Relaxed structures: I4/mmm In(001) on Pm-3m Mg3NF3(100)

8 cells of In(001) on 5 of Mg3NF3(100), with [1-10] along [012]; the film is strained by +0.0% and +0.0% in the plane and +0.4% along its normal. The learned potential PET-MAD placed the film on the substrate, for up to three pairs of terminations. DFT then relaxed up to 6 Å on each side of the interface, with the rest of the substrate held and the rest of the film rigid, and the same atoms of each slab alone.

The interface (F75In40Mg75N25), relaxed in r2SCAN+rVV10:
215
Lattice="4.1812 8.3625 0 -8.3625 4.1812 0 0 0 44.8" pbc="T T F"
F -0.005 2.088 6.724
F -6.278 4.179 6.723
F -2.097 4.179 6.723
F 2.084 4.179 6.723
F -4.186 6.27 6.724
F -0.005 6.27 6.724
F -2.097 8.361 6.723
F 2.084 8.361 6.723
F -4.186 10.451 6.724
F -0.005 10.451 6.724
Mg -2.095 2.087 6.793
Mg -6.276 6.268 6.793
Mg -2.095 6.268 6.793
Mg 2.087 6.268 6.793
Mg -2.095 10.449 6.793
N -2.094 2.088 8.847
Mg -0.004 2.087 8.821
Mg -6.277 4.179 8.819
Mg -2.096 4.179 8.819
Mg 2.085 4.179 8.819
N -6.275 6.269 8.847
Mg -4.185 6.269 8.821
N -2.094 6.269 8.847
Mg -0.004 6.269 8.821
N 2.087 6.269 8.847
Mg -2.096 8.36 8.819
Mg 2.085 8.36 8.819
Mg -4.185 10.45 8.821
Mg -0.004 10.45 8.821
N -2.094 10.451 8.847
F -4.185 4.179 8.858
F -0.004 4.179 8.858
F -4.185 8.361 8.858
F -0.004 8.36 8.858
F 4.178 8.361 8.858
Mg -2.092 2.089 10.937
F -0.002 2.089 10.938
F -6.276 4.18 10.938
F -2.094 4.18 10.938
F 2.087 4.18 10.938
Mg -6.273 6.271 10.937
F -4.183 6.27 10.938
Mg -2.092 6.271 10.937
F -0.002 6.271 10.938
Mg 2.089 6.271 10.937
F -2.094 8.361 10.938
F 2.087 8.361 10.938
F -4.183 10.452 10.938
Mg -2.092 10.452 10.937
F -0.002 10.452 10.938
F 0 0 13.034
Mg -4.181 2.091 13.034
N -2.091 2.091 13.034
Mg 0 2.091 13.034
Mg -6.272 4.181 13.034
F -4.181 4.181 13.034
Mg -2.091 4.181 13.034
F 0 4.181 13.034
Mg 2.091 4.181 13.034
N -6.272 6.272 13.034
Mg -4.181 6.272 13.034
N -2.091 6.272 13.034
Mg 0 6.272 13.034
N 2.091 6.272 13.034
F -4.181 8.362 13.034
Mg -2.091 8.363 13.034
F 0 8.363 13.034
Mg 2.091 8.362 13.034
Mg -4.181 10.453 13.034
N -2.091 10.453 13.034
F -4.181 2.091 15.124
Mg -2.091 2.091 15.124
F 0 2.091 15.124
F -6.272 4.181 15.124
F -2.091 4.181 15.124
F 2.091 4.181 15.124
Mg -6.272 6.272 15.124
F -4.181 6.272 15.124
Mg -2.091 6.272 15.124
F 0 6.272 15.124
Mg 2.091 6.272 15.124
F -2.091 8.363 15.124
F 2.091 8.362 15.124
F -4.181 10.453 15.124
Mg -2.091 10.453 15.124
F 0 0 17.215
Mg -4.181 2.091 17.215
N -2.091 2.091 17.215
Mg 0 2.091 17.215
Mg -6.272 4.181 17.215
F -4.181 4.181 17.215
Mg -2.091 4.181 17.215
F 0 4.181 17.215
Mg 2.091 4.181 17.215
N -6.272 6.272 17.215
Mg -4.181 6.272 17.215
N -2.091 6.272 17.215
Mg 0 6.272 17.215
N 2.091 6.272 17.215
F -4.181 8.362 17.215
Mg -2.091 8.363 17.215
F 0 8.363 17.215
Mg 2.091 8.362 17.215
Mg -4.181 10.453 17.215
N -2.091 10.453 17.215
F -4.181 2.091 19.305
Mg -2.091 2.091 19.305
F 0 2.091 19.305
F -6.272 4.181 19.305
F -2.091 4.181 19.305
F 2.091 4.181 19.305
Mg -6.272 6.272 19.305
F -4.181 6.272 19.305
Mg -2.091 6.272 19.305
F 0 6.272 19.305
Mg 2.091 6.272 19.305
F -2.091 8.363 19.305
F 2.091 8.362 19.305
F -4.181 10.453 19.305
Mg -2.091 10.453 19.305
F -0.004 0.001 21.402
N -2.089 2.091 21.407
Mg -0.002 2.089 21.407
Mg -6.274 4.181 21.409
F -4.181 4.183 21.405
Mg -2.092 4.18 21.407
F -0.002 4.18 21.41
Mg 2.089 4.179 21.406
N -6.275 6.273 21.406
Mg -4.183 6.271 21.405
N -2.091 6.268 21.405
Mg 0 6.271 21.406
N 2.087 6.27 21.405
F -4.184 8.359 21.404
Mg -2.091 8.363 21.409
F 0.001 8.36 21.404
Mg 2.089 8.361 21.405
Mg -4.182 10.452 21.409
N -2.092 10.453 21.404
Mg -0.002 10.453 21.412
F -4.16 2.089 23.502
Mg -2.103 2.09 23.503
F -0.007 2.089 23.532
F -6.281 4.205 23.501
F -2.085 4.181 23.527
F 2.08 4.171 23.52
Mg -6.284 6.259 23.502
F -4.184 6.267 23.512
Mg -2.086 6.284 23.497
F -0.001 6.265 23.519
Mg 2.105 6.264 23.499
F -2.088 8.34 23.497
F 2.091 8.363 23.517
F -4.204 10.456 23.495
Mg -2.099 10.455 23.5
F -4.169 4.191 25.512
F -0.005 4.176 25.537
F -4.193 8.345 25.496
F 0.007 8.348 25.536
F -0.011 0.009 25.563
N -2.1 2.083 25.642
Mg 0 2.084 25.646
Mg -2.096 4.177 25.625
N -6.272 6.265 25.642
Mg -4.183 6.271 25.586
N -2.094 6.278 25.634
Mg -0.003 6.273 25.62
N 2.093 6.267 25.622
Mg -6.267 8.366 25.627
Mg 2.088 8.352 25.604
N -2.097 10.454 25.557
Mg -6.275 4.143 25.663
Mg -2.095 8.4 25.655
Mg -4.152 10.448 25.679
Mg -0.045 10.448 25.66
In -2.123 1.982 28.111
In -2.222 6.193 28.131
In -6.142 6.354 28.139
In 1.914 6.438 28.153
In -4.479 3.909 28.795
In -4.051 8.724 28.781
In -0.752 8.944 28.913
In -0.007 4.05 28.958
In -3.998 12.441 29.023
In -0.403 6.415 30.82
In 1.709 9.035 31.013
In -1.987 10.932 31.049
In -2.748 3.942 31.195
In -5.217 10.245 31.235
In 0.906 2.028 31.252
In -4.102 7.04 31.255
In -1.003 2.926 33.404
In -5.185 5.017 33.404
In -2.049 6.062 33.404
In 1.087 7.107 33.404
In -6.23 8.153 33.404
In -3.094 9.198 33.404
In 0.042 10.243 33.404
In -4.139 12.334 33.404
In -3.093 3.966 35.769
In 0.043 5.011 35.769
In -7.274 6.057 35.769
In -4.138 7.102 35.769
In -1.002 8.147 35.769
In 2.133 9.193 35.769
In -5.184 10.238 35.769
In -2.048 11.283 35.769
In -1.002 2.925 38.136
In -5.183 5.016 38.136
In -2.047 6.061 38.136
In 1.088 7.106 38.136
In -6.229 8.151 38.136
In -3.093 9.197 38.136
In 0.043 10.242 38.136
In -4.138 12.333 38.136

The strained slab of I4/mmm In(001) alone (In40), relaxed in r2SCAN+rVV10:
40
Lattice="4.1812 8.3625 0 -8.3625 4.1812 0 0 0 23.04" pbc="T T F"
In -1.051 2.516 6.738
In -5.232 4.606 6.738
In -2.096 5.652 6.738
In 1.04 6.697 6.738
In -6.278 7.742 6.738
In -3.142 8.788 6.738
In -0.006 9.833 6.738
In -4.187 11.924 6.738
In -3.142 3.559 9.132
In -0.006 4.604 9.132
In -7.323 5.649 9.132
In -4.187 6.695 9.132
In -1.051 7.74 9.132
In 2.085 8.785 9.132
In -5.233 9.831 9.132
In -2.097 10.876 9.132
In -1.051 2.514 11.506
In -5.232 4.605 11.506
In -2.096 5.65 11.506
In 1.04 6.695 11.506
In -6.277 7.741 11.506
In -3.141 8.786 11.506
In -0.005 9.831 11.506
In -4.187 11.922 11.506
In -3.14 3.554 13.872
In -0.004 4.599 13.872
In -7.322 5.645 13.872
In -4.186 6.69 13.872
In -1.05 7.736 13.872
In 2.086 8.781 13.872
In -5.231 9.826 13.872
In -2.095 10.871 13.872
In -1.05 2.513 16.238
In -5.231 4.604 16.238
In -2.095 5.649 16.238
In 1.041 6.694 16.238
In -6.276 7.739 16.238
In -3.14 8.785 16.238
In -0.004 9.83 16.238
In -4.185 11.921 16.238

The interface (F75In40Mg75N25), relaxed in r2SCAN+rVV10:
215
Lattice="4.1812 8.3625 0 -8.3625 4.1812 0 0 0 44.8" pbc="T T F"
F -4.186 4.178 6.627
F -0.005 4.178 6.627
F -4.186 8.36 6.627
F -0.005 8.36 6.627
F 4.177 8.36 6.627
Mg -0.005 2.087 6.837
Mg -6.277 4.178 6.837
Mg -2.096 4.178 6.837
Mg 2.086 4.178 6.837
Mg -4.186 6.269 6.837
Mg -0.005 6.269 6.837
Mg -2.096 8.359 6.837
Mg 2.086 8.359 6.837
Mg -4.186 10.45 6.837
Mg -0.005 10.45 6.837
N -2.096 2.088 6.875
N -6.277 6.269 6.875
N -2.096 6.269 6.875
N 2.085 6.269 6.875
N -2.096 10.45 6.875
Mg -2.095 2.088 8.967
F -0.003 2.087 8.974
F -6.277 4.179 8.975
F -2.095 4.179 8.975
F 2.086 4.179 8.975
Mg -6.276 6.269 8.967
F -4.184 6.269 8.974
Mg -2.095 6.269 8.967
F -0.003 6.269 8.974
Mg 2.086 6.269 8.967
F -2.096 8.36 8.975
F 2.086 8.36 8.975
F -4.184 10.45 8.974
F -0.003 10.45 8.974
Mg -2.095 10.45 8.967
F 0 0 11.081
N -2.091 2.09 11.076
Mg -0.001 2.089 11.069
Mg -6.272 4.18 11.068
F -4.182 4.181 11.081
Mg -2.091 4.18 11.068
F 0 4.181 11.081
Mg 2.09 4.18 11.068
N -6.272 6.271 11.076
Mg -4.182 6.27 11.069
N -2.091 6.271 11.076
Mg -0.001 6.27 11.069
N 2.09 6.271 11.076
F -4.182 8.362 11.081
Mg -2.091 8.361 11.068
F 0 8.362 11.081
Mg 2.091 8.361 11.068
Mg -4.182 10.451 11.069
N -2.091 10.452 11.076
Mg -0.001 10.451 11.069
F -4.181 2.091 13.171
Mg -2.091 2.091 13.171
F 0 2.091 13.171
F -6.272 4.181 13.171
F -2.091 4.181 13.171
F 2.091 4.181 13.171
Mg -6.272 6.272 13.171
F -4.181 6.272 13.171
Mg -2.091 6.272 13.171
F 0 6.272 13.171
Mg 2.091 6.272 13.171
F -2.091 8.363 13.171
F 2.091 8.362 13.171
F -4.181 10.453 13.171
Mg -2.091 10.453 13.171
F 0 0 15.262
Mg -4.181 2.091 15.262
N -2.091 2.091 15.262
Mg 0 2.091 15.262
Mg -6.272 4.181 15.262
F -4.181 4.181 15.262
Mg -2.091 4.181 15.262
F 0 4.181 15.262
Mg 2.091 4.181 15.262
N -6.272 6.272 15.262
Mg -4.181 6.272 15.262
N -2.091 6.272 15.262
Mg 0 6.272 15.262
N 2.091 6.272 15.262
F -4.181 8.362 15.262
Mg -2.091 8.363 15.262
F 0 8.363 15.262
Mg 2.091 8.362 15.262
Mg -4.181 10.453 15.262
N -2.091 10.453 15.262
F -4.181 2.091 17.352
Mg -2.091 2.091 17.352
F 0 2.091 17.352
F -6.272 4.181 17.352
F -2.091 4.181 17.352
F 2.091 4.181 17.352
Mg -6.272 6.272 17.352
F -4.181 6.272 17.352
Mg -2.091 6.272 17.352
F 0 6.272 17.352
Mg 2.091 6.272 17.352
F -2.091 8.363 17.352
F 2.091 8.362 17.352
F -4.181 10.453 17.352
Mg -2.091 10.453 17.352
F 0 0 19.443
Mg -4.181 2.091 19.443
N -2.091 2.091 19.443
Mg 0 2.091 19.443
Mg -6.272 4.181 19.443
F -4.181 4.181 19.443
Mg -2.091 4.181 19.443
F 0 4.181 19.443
Mg 2.091 4.181 19.443
N -6.272 6.272 19.443
Mg -4.181 6.272 19.443
N -2.091 6.272 19.443
Mg 0 6.272 19.443
N 2.091 6.272 19.443
F -4.181 8.362 19.443
Mg -2.091 8.363 19.443
F 0 8.363 19.443
Mg 2.091 8.362 19.443
Mg -4.181 10.453 19.443
N -2.091 10.453 19.443
F -4.181 2.09 21.545
Mg -2.09 2.092 21.541
F 0 2.091 21.544
F -6.274 4.181 21.546
F -2.09 4.182 21.544
F 2.09 4.182 21.545
Mg -6.274 6.27 21.542
F -4.183 6.274 21.544
Mg -2.093 6.275 21.54
F 0.001 6.273 21.544
Mg 2.092 6.271 21.54
F -2.091 8.363 21.545
F 2.092 8.361 21.545
F -4.182 10.452 21.546
Mg -2.09 10.452 21.543
N -2.09 2.091 23.636
F -4.181 4.183 23.624
Mg -2.092 4.183 23.648
F 0 4.186 23.629
N -6.274 6.273 23.639
N -2.091 6.274 23.635
Mg -0.002 6.274 23.646
N 2.09 6.272 23.638
F -4.186 8.363 23.634
F 0.003 8.36 23.629
Mg 2.092 8.366 23.648
F 4.178 8.36 23.631
N -2.092 10.451 23.64
Mg -4.181 2.091 23.654
Mg -0.001 2.091 23.658
Mg -6.273 4.179 23.655
Mg 2.088 4.179 23.651
Mg -4.184 6.272 23.65
Mg -2.091 8.364 23.659
Mg -4.178 10.451 23.653
F -4.168 2.088 25.742
Mg -2.094 2.11 25.695
F -6.277 4.175 25.743
F -2.085 4.197 25.748
Mg -6.277 6.255 25.7
Mg -2.102 6.271 25.691
Mg 2.088 6.273 25.685
Mg -2.073 10.454 25.706
F -0.008 2.101 25.755
F 2.071 4.184 25.776
F -4.191 6.277 25.754
F 0.006 6.276 25.773
F -2.087 8.356 25.756
F 2.097 8.356 25.776
F -4.189 10.438 25.774
In 0.742 4.212 28.511
In -0.372 7.424 28.593
In 2.775 8.476 28.632
In -4.43 9.529 28.605
In -2.399 3.254 28.833
In -3.52 6.388 28.775
In -6.648 5.281 28.858
In -1.346 10.543 28.907
In 1.748 6.344 31.027
In -1.326 5.355 31.103
In -5.579 7.468 31.116
In -2.423 8.444 31.149
In 0.747 9.453 31.142
In -3.532 11.572 31.147
In -0.331 2.206 31.152
In -4.5 4.304 31.179
In -2.396 3.284 33.524
In 0.739 4.33 33.524
In -6.578 5.375 33.524
In -3.442 6.42 33.524
In -0.306 7.466 33.524
In 2.83 8.511 33.524
In -4.487 9.556 33.524
In -1.351 10.602 33.524
In -0.305 2.234 35.89
In -4.486 4.324 35.89
In -1.35 5.37 35.89
In 1.786 6.415 35.89
In -5.531 7.46 35.89
In -2.395 8.506 35.89
In 0.741 9.551 35.89
In -3.441 11.641 35.89
In -2.395 3.283 38.256
In 0.741 4.328 38.256
In -6.576 5.374 38.256
In -3.441 6.419 38.256
In -0.305 7.464 38.256
In 2.831 8.51 38.256
In -4.486 9.555 38.256
In -1.35 10.6 38.256
